Relaxed surfaces of In3O6FH4 (P21/m)

Miller indices refer to the conventional cell with roughly a = 4.8 Å, b = 3.3 Å, c = 18.5 Å, beta = 92.7°. A slab's termination, or an adsorbate's site, needn't be the most stable one. Unless it was free, the lattice is the bulk crystal's, which may come from another functional.

A (001) slab (4 F, 16 H, 12 In and 24 O atoms), relaxed in r2SCAN+rVV10 with the first 30 atoms held:
56
Lattice="3.2975 0 0 0 4.7841 0 0 0 49.0655" pbc="T T F"
O 2.473 0.88 14.87
O 0.824 3.904 16.186
H 0.824 2.971 16.538
In 2.473 0.392 17.018
O 0.824 1.635 17.481
O 2.473 4.025 18.799
In 0.824 2.785 19.263
H 2.473 0.575 19.742
O 2.473 1.508 20.096
O 0.824 3.251 21.416
H 0.824 4.151 21.845
In 2.473 2.02 22.239
O 0.824 0.751 22.662
H 0.824 0.516 23.629
F 2.473 3.178 23.886
F 0.824 0.529 25.18
H 2.473 3.191 25.436
O 2.473 2.955 26.404
In 0.824 1.687 26.826
H 2.473 4.34 27.221
O 2.473 0.456 27.65
O 0.824 2.199 28.969
H 0.824 3.131 29.323
In 2.473 0.922 29.802
O 0.824 4.465 30.267
O 2.473 2.072 31.585
In 0.824 3.314 32.048
H 2.473 0.735 32.527
O 2.473 4.586 32.88
O 0.824 2.827 34.196
F 0.824 1.192 7.267
H 2.473 4.441 7.507
O 2.473 3.868 8.293
In 0.824 2.584 8.705
H 2.473 0.509 9.281
O 2.473 1.429 9.64
O 0.824 3.241 10.858
H 0.824 4.176 11.207
In 2.473 1.998 11.766
O 0.824 0.745 12.231
O 2.473 3.144 13.553
In 0.824 4.399 14.026
H 2.473 1.817 14.508
H 0.824 1.889 34.558
In 2.473 4.092 35.039
O 0.824 0.562 35.512
O 2.473 2.962 36.835
In 0.824 1.709 37.299
H 2.473 4.314 37.858
O 2.473 0.466 38.207
O 0.824 2.277 39.426
H 0.824 3.197 39.785
In 2.473 1.122 40.36
O 0.824 4.623 40.772
H 0.824 4.05 41.559
F 2.473 2.514 41.799
